Relaxed structures: Pm-3m SrTiO3(110) on I4mm Pb2ZrTiO6(110) [perovskite (100)]

3 cells of SrTiO3(110) on 2 of Pb2ZrTiO6(110), with [1-10] along [1-11]; the film is strained by +5.0% and −1.8% in the plane and −0.7% along its normal. The learned potential PET-MAD placed the film on the substrate, for up to three pairs of terminations. DFT then relaxed up to 6 Å on each side of the interface, with the rest of the substrate held and the rest of the film rigid, and the same atoms of each slab alone.

The strained slab of Pm-3m SrTiO3(110) alone (63 O, 21 Sr and 21 Ti atoms), relaxed in r2SCAN+rVV10:
105
Lattice="5.7721 0 0 -0.3536 11.5387 0 0 0 32" pbc="T T F"
O 4.614 2.073 6.713
O 4.496 5.92 6.713
O 4.378 9.766 6.713
O 0.84 0.17 7.596
O 0.722 4.016 7.596
O 0.604 7.862 7.596
Ti 0.26 2.106 7.71
Ti 0.142 5.952 7.71
Ti 0.024 9.799 7.71
Sr 3.409 0.155 7.78
Sr 3.291 4.002 7.78
Sr 3.173 7.848 7.78
O 2.278 2.063 9.033
O 2.16 5.909 9.032
O 2.042 9.756 9.032
O 5.133 2.095 9.275
O 5.015 5.941 9.276
O 4.897 9.788 9.275
Sr 0.594 0.195 10.544
O 3.645 0.164 10.507
Ti 3.413 2.099 10.504
Sr 0.476 4.041 10.543
O 3.527 4.01 10.507
Ti 3.295 5.946 10.504
Sr 0.358 7.887 10.544
O 3.41 7.856 10.507
Ti 3.177 9.792 10.504
O 2.061 2.091 11.84
O 1.943 5.937 11.84
O 1.825 9.783 11.84
O 4.971 2.084 11.925
O 4.853 5.931 11.925
O 4.735 9.777 11.925
O 0.654 0.174 13.257
Sr 3.54 0.174 13.257
Ti 0.595 2.098 13.257
O 0.537 4.021 13.257
Sr 3.423 4.021 13.257
Ti 0.478 5.944 13.257
O 0.419 7.867 13.257
Sr 3.305 7.867 13.257
Ti 0.36 9.79 13.257
O 2.038 2.098 14.626
O 4.925 2.098 14.626
O 1.921 5.944 14.626
O 4.807 5.944 14.626
O 1.803 9.79 14.626
O 4.689 9.79 14.626
Sr 0.654 0.174 15.996
O 3.54 0.174 15.996
Ti 3.482 2.098 15.996
Sr 0.537 4.021 15.996
O 3.423 4.021 15.996
Ti 3.364 5.944 15.996
Sr 0.419 7.867 15.996
O 3.305 7.867 15.996
Ti 3.246 9.79 15.996
O 2.038 2.098 17.365
O 4.925 2.098 17.365
O 1.921 5.944 17.365
O 4.807 5.944 17.365
O 1.803 9.79 17.365
O 4.689 9.79 17.365
O 0.654 0.174 18.735
Sr 3.54 0.174 18.735
Ti 0.595 2.098 18.735
O 0.537 4.021 18.735
Sr 3.423 4.021 18.735
Ti 0.478 5.944 18.735
O 0.419 7.867 18.735
Sr 3.305 7.867 18.735
Ti 0.36 9.79 18.735
O 2.038 2.098 20.105
O 4.925 2.098 20.105
O 1.921 5.944 20.105
O 4.807 5.944 20.105
O 1.803 9.79 20.105
O 4.689 9.79 20.105
Sr 0.545 0.201 21.46
O 3.584 0.169 21.484
Ti 3.371 2.103 21.48
Sr 0.427 4.048 21.46
O 3.467 4.015 21.484
Ti 3.253 5.949 21.48
Sr 0.309 7.894 21.46
O 3.349 7.862 21.484
Ti 3.135 9.795 21.48
O 5.062 2.101 22.742
O 4.944 5.948 22.742
O 4.826 9.794 22.742
O 2.206 2.064 22.931
O 2.088 5.91 22.931
O 1.971 9.757 22.931
Sr 3.33 0.159 24.197
Sr 3.212 4.005 24.197
Sr 3.094 7.851 24.197
Ti 0.177 2.111 24.312
Ti 0.059 5.958 24.312
Ti -0.059 9.804 24.312
O 0.775 0.174 24.432
O 0.657 4.02 24.432
O 0.54 7.867 24.432
O 4.526 2.078 25.3
O 4.409 5.924 25.3
O 4.291 9.771 25.3

The interface (123 O, 20 Pb, 21 Sr, 31 Ti and 10 Zr atoms), relaxed in r2SCAN+rVV10:
205
Lattice="5.7721 0 0 -0.3536 11.5387 0 0 0 51.84" pbc="T T F"
O 0.216 2.483 6.565
Zr 1.514 4.131 6.648
O 0.097 5.491 6.629
O 3.113 5.479 6.572
O 0.039 8.253 6.565
Zr 1.337 9.9 6.648
O 2.937 11.248 6.572
O -0.08 11.26 6.629
Ti 4.5 1.241 6.748
O 3.178 2.519 6.651
Ti 4.323 7.011 6.748
O 3.001 8.288 6.651
Pb 1.519 1.359 8.441
Pb 4.305 4.229 8.416
Pb 1.342 7.129 8.441
Pb 4.128 9.998 8.416
O 4.66 1.079 8.543
O 4.483 6.848 8.543
O 1.671 3.965 8.596
O 1.494 9.734 8.596
Zr 4.483 1.246 10.624
O 0.354 2.541 10.613
O 3.076 2.59 10.576
Ti 1.515 4.126 10.616
O 3.079 5.32 10.61
O 0.221 5.396 10.599
Zr 4.306 7.015 10.624
O 0.177 8.31 10.613
O 2.899 8.36 10.576
Ti 1.338 9.896 10.616
O 2.903 11.089 10.61
O 0.044 11.165 10.599
O 1.716 3.934 12.541
O 1.539 9.703 12.541
Pb 1.448 1.395 12.6
Pb 4.246 4.279 12.6
Pb 1.271 7.164 12.6
Pb 4.069 10.049 12.6
O 4.691 1.049 12.658
O 4.514 6.818 12.658
Ti 4.495 1.239 14.609
O 0.276 2.449 14.609
O 3.178 2.515 14.609
Zr 1.508 4.136 14.609
O 3.156 5.418 14.609
O 0.105 5.496 14.609
Ti 4.318 7.008 14.609
O 0.1 8.218 14.609
O 3.002 8.285 14.609
Zr 1.331 9.905 14.609
O 2.979 11.188 14.609
O -0.072 11.265 14.609
O 4.691 1.049 16.559
Pb 1.448 1.395 16.618
Pb 4.246 4.279 16.618
O 4.514 6.818 16.559
Pb 1.271 7.164 16.618
Pb 4.069 10.049 16.618
O 1.716 3.934 16.677
O 1.539 9.703 16.677
Zr 4.482 1.251 18.627
O 0.358 2.534 18.627
O 3.08 2.611 18.627
Ti 1.52 4.124 18.627
O 3.074 5.334 18.627
O 0.204 5.4 18.627
Zr 4.305 7.021 18.627
O 0.182 8.303 18.627
O 2.903 8.38 18.627
Ti 1.343 9.893 18.627
O 2.897 11.103 18.627
O 0.027 11.169 18.627
Pb 4.22 4.222 20.549
Pb 1.421 1.352 20.594
O 1.722 3.975 20.574
Pb 1.216 7.11 20.62
O 1.514 9.698 20.598
Pb 4.059 10.016 20.564
O 4.755 1.027 20.653
O 4.579 6.855 20.711
O 3.086 2.425 22.531
O 3.318 5.276 22.524
O 3.111 11.077 22.499
Ti 4.452 1.233 22.614
O 0.163 2.576 22.616
O 0.099 11.383 22.628
Zr 1.579 4.083 22.707
Ti 4.206 7.015 22.694
O 2.833 8.192 22.689
Zr 1.372 9.844 22.715
O 0.348 5.644 22.77
O -0.048 8.344 22.838
Pb 1.322 1.171 24.382
O 4.611 0.998 24.481
Pb 4.314 4.239 24.465
O 4.37 6.652 24.524
Pb 0.83 6.976 24.626
Pb 4.058 10.247 24.58
O 2.027 3.966 24.743
O 1.755 10.26 24.764
O 0.13 5.25 26.695
O 0.064 8.699 26.702
O 0.527 1.205 26.765
Sr 1.687 3.285 27.243
Sr 1.453 10.705 27.386
O 4.28 3.109 27.535
O 4.023 10.805 27.456
Ti 4.792 1.183 27.693
Ti 4.574 5.053 27.84
O 4.01 6.957 27.84
Ti 4.481 8.83 27.805
Sr 1.5 6.965 27.93
O 2.751 1.192 28.906
O 2.635 4.94 28.93
O 2.535 9.005 28.959
O 5.629 1.158 29.277
O 5.573 5.034 29.311
O 5.465 8.901 29.297
Ti 1.675 1.174 30.377
O 1.389 6.961 30.447
O 1.412 3.097 30.546
Ti 1.554 4.965 30.476
Ti 1.434 8.917 30.481
O 1.19 10.811 30.549
Sr 4.492 3.047 30.552
Sr 4.389 6.945 30.592
Sr 4.245 10.806 30.564
O 3.029 1.187 31.759
O 2.943 5.018 31.776
O 2.82 8.88 31.791
O 0.082 1.19 31.912
O 0.033 5.061 31.916
O -0.089 8.853 31.914
Ti 4.489 1.177 33.226
Sr 1.544 3.1 33.226
O 4.43 3.1 33.226
Ti 4.371 5.023 33.226
Sr 1.426 6.946 33.226
O 4.312 6.946 33.226
Ti 4.253 8.869 33.226
Sr 1.308 10.792 33.226
O 4.194 10.792 33.226
O 0.16 1.177 34.596
O 3.046 1.177 34.596
O 0.042 5.023 34.596
O 2.928 5.023 34.596
O -0.076 8.869 34.596
O 2.81 8.869 34.596
Ti 1.603 1.177 35.965
O 1.544 3.1 35.965
Sr 4.43 3.1 35.965
Ti 1.485 5.023 35.965
O 1.426 6.946 35.965
Sr 4.312 6.946 35.965
Ti 1.367 8.869 35.965
O 1.308 10.792 35.965
Sr 4.194 10.792 35.965
O 0.16 1.177 37.335
O 3.046 1.177 37.335
O 0.042 5.023 37.335
O 2.928 5.023 37.335
O -0.076 8.869 37.335
O 2.81 8.869 37.335
Ti 4.489 1.177 38.704
Sr 1.544 3.1 38.704
O 4.43 3.1 38.704
Ti 4.371 5.023 38.704
Sr 1.426 6.946 38.704
O 4.312 6.946 38.704
Ti 4.253 8.869 38.704
Sr 1.308 10.792 38.704
O 4.194 10.792 38.704
O 0.16 1.177 40.074
O 3.046 1.177 40.074
O 0.042 5.023 40.074
O 2.928 5.023 40.074
O -0.076 8.869 40.074
O 2.81 8.869 40.074
Ti 1.713 1.172 41.45
Sr 4.539 3.073 41.429
Ti 1.595 5.018 41.45
Sr 4.421 6.919 41.429
Ti 1.477 8.864 41.45
Sr 4.303 10.765 41.429
O 1.5 3.105 41.453
O 1.382 6.951 41.453
O 1.264 10.798 41.453
O 0.022 1.173 42.712
O -0.096 5.019 42.712
O -0.214 8.865 42.712
O 2.878 1.21 42.901
O 2.76 5.056 42.901
O 2.642 8.902 42.901
Sr 1.754 3.115 44.167
Sr 1.636 6.962 44.167
Sr 1.518 10.808 44.167
Ti 4.907 1.163 44.282
Ti 4.79 5.009 44.282
Ti 4.672 8.855 44.282
O 4.309 3.1 44.401
O 4.191 6.946 44.401
O 4.073 10.793 44.401
O 0.558 1.196 45.27
O 0.44 5.042 45.27
O 0.322 8.889 45.27
